Relaxed point defects in Ge4Te3Se (R3m)

Each is one defect in a periodic cell, named by the atoms that it adds and removes. Nearby atoms may have rearranged, and its site needn't be the most stable one. Unless it was free, the lattice is the bulk crystal's, which may come from another functional.

One Ge vacancy (Ge31Se8Te24), relaxed in r2SCAN+rVV10:
63
Lattice="-8.2361 4.7551 7.1898 -8.2361 -4.7551 -7.1898 0 -9.5102 7.1898" pbc="T T T"
Ge -10.174 -5.866 -3.565
Ge -6.301 -5.863 -3.583
Ge -8.296 -2.47 -3.533
Se -8.241 -4.755 -2.243
Ge -10.392 -3.475 -0.084
Ge -14.266 -3.486 0.017
Ge -6.065 -3.503 0.035
Ge -2.177 -3.498 0.02
Ge -12.321 -0.136 -0.023
Ge -4.117 -0.129 0.036
Ge -10.181 -10.571 0.085
Ge -8.289 -7.295 0.084
Ge -12.32 -7.153 0.052
Se -8.225 -9.516 1.333
Se -12.341 -2.363 1.307
Te -8.229 -2.383 1.447
Se -4.112 -2.381 1.355
Te -10.306 -5.932 1.496
Te -6.184 -5.945 1.47
Ge -12.285 -11.863 3.622
Ge -2.191 -8.255 3.608
Ge -4.126 -4.9 3.625
Ge -8.224 -4.828 3.622
Ge -0.017 -4.745 3.587
Ge -10.173 -1.142 3.605
Ge -6.298 -1.119 3.591
Ge -8.216 2.249 3.606
Ge -14.239 -8.181 3.692
Ge -6.127 -8.224 3.657
Ge -12.388 -4.974 3.691
Se -4.121 -7.129 4.946
Se -8.238 0.002 4.923
Te -10.269 -10.667 5.041
Te -8.251 -7.171 5.041
Te -12.351 -0.003 5.039
Te -6.187 -10.693 5.061
Se -12.519 -7.037 5.101
Te -10.29 -3.579 5.07
Te -6.162 -3.555 5.051
Te -2.069 -3.56 5.071
Te -14.445 -3.523 5.06
Te -4.12 -0.019 5.051
Ge -14.437 -5.93 7.089
Ge -6.305 -5.905 7.107
Ge -8.227 -9.516 7.164
Ge -10.161 -5.905 7.166
Ge -8.231 -2.544 7.207
Ge -12.356 -2.392 7.168
Se -8.242 -4.774 8.496
Te -14.38 -8.329 8.613
Te -6.169 -8.324 8.638
Te -12.33 -4.78 8.613
Te -10.288 -1.191 8.638
Te -8.23 2.373 8.638
Te -10.284 -8.328 8.654
Te -2.062 -8.314 8.66
Te -4.135 -4.752 8.686
Te -6.167 -1.194 8.667
Ge -12.365 -7.126 10.752
Te -10.291 -5.944 12.229
Te -8.289 -2.37 12.25
Te -6.164 -5.941 12.259
Ge -8.224 -4.746 14.358
